Relaxed structures from a DFT study of the Al adatom on Al-terminated D023 Al3Zr(001)

They can include metastable forms and reference structures, such as a clean host or a free molecule. Learned potentials proposed many of the starting structures, and made any amorphous part.

The clean face (8 Al and 2 Zr atoms), relaxed in r2SCAN with the first 4 atoms held:
10
Lattice="4.0016 0 0 0 4.0016 0 0 0 24" pbc="T T F"
Al 2.001 0 6.5
Al 0 2.001 6.5
Al 2.001 2.001 8.645
Zr 0 0 8.761
Al 2.001 0 10.791
Al 0 2.001 10.791
Zr 0 0 12.837
Al 2.001 2.001 12.92
Al 2.001 0 14.999
Al 0 2.001 14.999

A slab (64 Al and 16 Zr atoms), relaxed in r2SCAN with the first 32 atoms held:
80
Lattice="8.0032 -8.0032 0 8.0032 8.0032 0 0 0 24" pbc="T T F"
Al 8.003 -6.002 6.5
Al 6.002 -4.002 6.5
Al 10.004 -4.002 6.5
Al 4.002 -2.001 6.5
Al 8.003 -2.001 6.5
Al 12.005 -2.001 6.5
Al 2.001 0 6.5
Al 6.002 0 6.5
Al 10.004 0 6.5
Al 14.006 0 6.5
Al 4.002 2.001 6.5
Al 8.003 2.001 6.5
Al 12.005 2.001 6.5
Al 6.002 4.002 6.5
Al 10.004 4.002 6.5
Al 8.003 6.002 6.5
Al 6.002 -6.002 8.645
Al 2.001 -2.001 8.645
Al 6.002 -2.001 8.645
Al 10.004 -2.001 8.645
Al 2.001 2.001 8.645
Al 6.002 2.001 8.645
Al 10.004 2.001 8.645
Al 6.002 6.002 8.645
Zr 4.002 -4.002 8.761
Zr 8.003 -4.002 8.761
Zr 0 0 8.761
Zr 4.002 0 8.761
Zr 8.003 0 8.761
Zr 12.005 0 8.761
Zr 4.002 4.002 8.761
Zr 8.003 4.002 8.761
Al 8.003 -6.002 10.788
Al 6.002 -4.002 10.788
Al 10.004 -4.002 10.788
Al 4.002 -2.001 10.788
Al 8.003 -2.001 10.788
Al 12.005 -2.001 10.788
Al 2.001 0 10.788
Al 6.002 0 10.788
Al 10.004 0 10.788
Al 14.006 0 10.788
Al 4.002 2.001 10.788
Al 8.003 2.001 10.788
Al 12.005 2.001 10.788
Al 6.002 4.002 10.788
Al 10.004 4.002 10.788
Al 8.003 6.002 10.788
Zr 4.002 -4.002 12.836
Zr 8.003 -4.002 12.836
Zr 0 0 12.836
Zr 4.002 0 12.836
Zr 8.003 0 12.836
Zr 12.005 0 12.836
Zr 4.002 4.002 12.836
Zr 8.003 4.002 12.836
Al 6.002 -6.002 12.912
Al 2.001 -2.001 12.912
Al 6.002 -2.001 12.912
Al 10.004 -2.001 12.912
Al 2.001 2.001 12.912
Al 6.002 2.001 12.912
Al 10.004 2.001 12.912
Al 6.002 6.002 12.912
Al 8.003 -6.002 14.991
Al 6.002 -4.002 14.991
Al 10.004 -4.002 14.991
Al 4.002 -2.001 14.991
Al 8.003 -2.001 14.991
Al 12.005 -2.001 14.991
Al 2.001 0 14.991
Al 6.002 0 14.991
Al 10.004 0 14.991
Al 14.006 0 14.991
Al 4.002 2.001 14.991
Al 8.003 2.001 14.991
Al 12.005 2.001 14.991
Al 6.002 4.002 14.991
Al 10.004 4.002 14.991
Al 8.003 6.002 14.991

A slab (65 Al and 16 Zr atoms), relaxed in r2SCAN with the first 32 atoms held:
81
Lattice="8.0032 -8.0032 0 8.0032 8.0032 0 0 0 24" pbc="T T F"
Al 8.003 -6.002 6.5
Al 6.002 -4.002 6.5
Al 10.004 -4.002 6.5
Al 4.002 -2.001 6.5
Al 8.003 -2.001 6.5
Al 12.005 -2.001 6.5
Al 2.001 0 6.5
Al 6.002 0 6.5
Al 10.004 0 6.5
Al 14.006 0 6.5
Al 4.002 2.001 6.5
Al 8.003 2.001 6.5
Al 12.005 2.001 6.5
Al 6.002 4.002 6.5
Al 10.004 4.002 6.5
Al 8.003 6.002 6.5
Al 6.002 -6.002 8.645
Al 2.001 -2.001 8.645
Al 6.002 -2.001 8.645
Al 10.004 -2.001 8.645
Al 2.001 2.001 8.645
Al 6.002 2.001 8.645
Al 10.004 2.001 8.645
Al 6.002 6.002 8.645
Zr 4.002 -4.002 8.761
Zr 8.003 -4.002 8.761
Zr 0 0 8.761
Zr 4.002 0 8.761
Zr 8.003 0 8.761
Zr 12.005 0 8.761
Zr 4.002 4.002 8.761
Zr 8.003 4.002 8.761
Al 8.003 -6 10.799
Al 6.005 -4.002 10.799
Al 10.001 -4.002 10.799
Al 4 -2.008 10.784
Al 8.003 -2.004 10.799
Al 12.006 -2.008 10.784
Al 1.994 -0.001 10.784
Al 6.01 0.001 10.784
Al 9.997 0.001 10.784
Al 14.013 -0.001 10.785
Al 4.003 2.008 10.784
Al 8.003 2.001 10.793
Al 12.004 2.008 10.784
Al 6.003 4.002 10.793
Al 10.004 4.002 10.793
Al 8.003 6.002 10.793
Zr 8.003 -4.002 12.847
Zr 4.002 0 12.778
Zr 12.005 0 12.778
Zr 8.003 4.002 12.838
Zr 8.003 -7.997 12.853
Zr 4.008 -4.002 12.853
Zr 11.999 -4.002 12.853
Al 2.008 -1.994 12.931
Al 5.995 -1.993 12.937
Al 10.012 -1.993 12.937
Al 13.999 -1.994 12.931
Zr 8.003 -0.006 12.853
Al 2.008 1.994 12.937
Al 5.995 1.994 12.931
Al 10.011 1.994 12.931
Al 13.998 1.993 12.937
Al 8.003 -6.039 15.027
Al 5.965 -4.001 15.027
Al 10.041 -4.002 15.027
Al 4.011 -1.958 14.994
Al 8.003 -1.964 15.027
Al 11.995 -1.958 14.994
Al 2.044 0.01 14.994
Al 5.96 -0.01 14.994
Al 10.047 -0.009 14.994
Al 13.963 0.009 14.994
Al 3.992 1.958 14.994
Al 8.003 1.998 15
Al 12.014 1.958 14.994
Al 6 4.002 15
Al 10.006 4.002 15
Al 8.003 6.005 15
Al 8.003 -4.001 16.689

A slab (65 Al and 16 Zr atoms), relaxed in r2SCAN with the first 32 atoms held:
81
Lattice="8.0032 -8.0032 0 8.0032 8.0032 0 0 0 24" pbc="T T F"
Al 8.003 -6.002 6.5
Al 6.002 -4.002 6.5
Al 10.004 -4.002 6.5
Al 4.002 -2.001 6.5
Al 8.003 -2.001 6.5
Al 12.005 -2.001 6.5
Al 2.001 0 6.5
Al 6.002 0 6.5
Al 10.004 0 6.5
Al 14.006 0 6.5
Al 4.002 2.001 6.5
Al 8.003 2.001 6.5
Al 12.005 2.001 6.5
Al 6.002 4.002 6.5
Al 10.004 4.002 6.5
Al 8.003 6.002 6.5
Al 6.002 -6.002 8.645
Al 2.001 -2.001 8.645
Al 6.002 -2.001 8.645
Al 10.004 -2.001 8.645
Al 2.001 2.001 8.645
Al 6.002 2.001 8.645
Al 10.004 2.001 8.645
Al 6.002 6.002 8.645
Zr 4.002 -4.002 8.761
Zr 8.003 -4.002 8.761
Zr 0 0 8.761
Zr 4.002 0 8.761
Zr 8.003 0 8.761
Zr 12.005 0 8.761
Zr 4.002 4.002 8.761
Zr 8.003 4.002 8.761
Al 8.009 -6.002 10.807
Al 6.006 -4 10.787
Al 10.004 -4.007 10.807
Al 4.003 -1.997 10.787
Al 8.002 -2.005 10.787
Al 12.006 -2.005 10.787
Al 2.001 0.006 10.807
Al 5.999 -0.001 10.787
Al 10.004 -0.001 10.782
Al 14.01 -0.001 10.787
Al 3.996 2.001 10.807
Al 8.002 2.001 10.782
Al 12.006 2.001 10.782
Al 5.999 4.003 10.787
Al 10.004 4.003 10.782
Al 8.002 6.006 10.787
Zr 8.002 -4.001 12.85
Zr 4.003 -0.001 12.85
Zr 8.005 0.002 12.819
Zr 12.003 0.002 12.819
Zr 4.003 4.003 12.85
Zr 8.005 3.999 12.819
Zr 12.003 4 12.819
Zr 8.002 8.002 12.85
Al 6.002 -2.001 12.898
Al 10.004 -1.997 12.904
Al 6.006 2.001 12.904
Al 10.004 2.001 12.918
Al 14.002 2.001 12.904
Al 6.002 6.002 12.898
Al 10.004 5.999 12.904
Al 2.001 2.001 13.179
Al 5.985 -3.989 14.968
Al 4.014 -2.018 14.968
Al 7.991 -1.983 14.968
Al 12.018 -1.983 14.968
Al 6.02 -0.013 14.968
Al 10.004 0.004 14.983
Al 13.988 -0.013 14.968
Al 8.007 2.001 14.983
Al 12.001 2.001 14.983
Al 6.02 4.014 14.968
Al 10.004 3.998 14.983
Al 7.99 5.985 14.968
Al 7.898 -6.003 15.105
Al 10.004 -3.896 15.105
Al 2.001 -0.105 15.105
Al 4.106 2.001 15.104
Al 2.001 2.001 16.653

A slab (65 Al and 16 Zr atoms), relaxed in r2SCAN with the first 32 atoms held:
81
Lattice="8.0032 -8.0032 0 8.0032 8.0032 0 0 0 24" pbc="T T F"
Al 8.003 -6.002 6.5
Al 6.002 -4.002 6.5
Al 10.004 -4.002 6.5
Al 4.002 -2.001 6.5
Al 8.003 -2.001 6.5
Al 12.005 -2.001 6.5
Al 2.001 0 6.5
Al 6.002 0 6.5
Al 10.004 0 6.5
Al 14.006 0 6.5
Al 4.002 2.001 6.5
Al 8.003 2.001 6.5
Al 12.005 2.001 6.5
Al 6.002 4.002 6.5
Al 10.004 4.002 6.5
Al 8.003 6.002 6.5
Al 6.002 -6.002 8.645
Al 2.001 -2.001 8.645
Al 6.002 -2.001 8.645
Al 10.004 -2.001 8.645
Al 2.001 2.001 8.645
Al 6.002 2.001 8.645
Al 10.004 2.001 8.645
Al 6.002 6.002 8.645
Zr 4.002 -4.002 8.761
Zr 8.003 -4.002 8.761
Zr 0 0 8.761
Zr 4.002 0 8.761
Zr 8.003 0 8.761
Zr 12.005 0 8.761
Zr 4.002 4.002 8.761
Zr 8.003 4.002 8.761
Al 8.009 -6.002 10.807
Al 6.006 -4 10.787
Al 10.004 -4.008 10.807
Al 4.003 -1.997 10.787
Al 8.002 -2.005 10.787
Al 12.006 -2.005 10.787
Al 2.001 0.006 10.807
Al 5.999 -0.001 10.787
Al 10.004 -0.001 10.782
Al 14.01 -0.001 10.787
Al 3.996 2.001 10.807
Al 8.002 2.001 10.782
Al 12.006 2.001 10.782
Al 5.999 4.003 10.787
Al 10.004 4.003 10.782
Al 8.002 6.006 10.787
Zr 8.002 -4.001 12.849
Zr -0.001 -0.001 12.849
Zr 4.002 -0.001 12.849
Zr 8.005 0.002 12.819
Zr 12.003 0.002 12.819
Zr 4.002 4.002 12.849
Zr 8.005 3.999 12.819
Zr 12.003 3.999 12.819
Al 6.002 -2.001 12.897
Al 10.004 -1.997 12.904
Al 6.006 2.001 12.903
Al 10.004 2.001 12.919
Al 14.002 2.001 12.904
Al 6.002 6.003 12.897
Al 10.004 5.999 12.904
Al 2.001 2.001 13.176
Al 5.985 -3.989 14.968
Al 4.014 -2.018 14.968
Al 7.99 -1.984 14.968
Al 12.018 -1.983 14.968
Al 6.02 -0.012 14.968
Al 10.004 0.003 14.983
Al 13.988 -0.013 14.968
Al 8.006 2.001 14.983
Al 12.001 2.001 14.983
Al 6.02 4.014 14.968
Al 10.004 3.998 14.983
Al 7.99 5.985 14.968
Al 7.899 -6.002 15.104
Al 10.004 -3.897 15.104
Al 2.001 -0.104 15.104
Al 4.106 2.001 15.104
Al 2.001 2.001 16.654
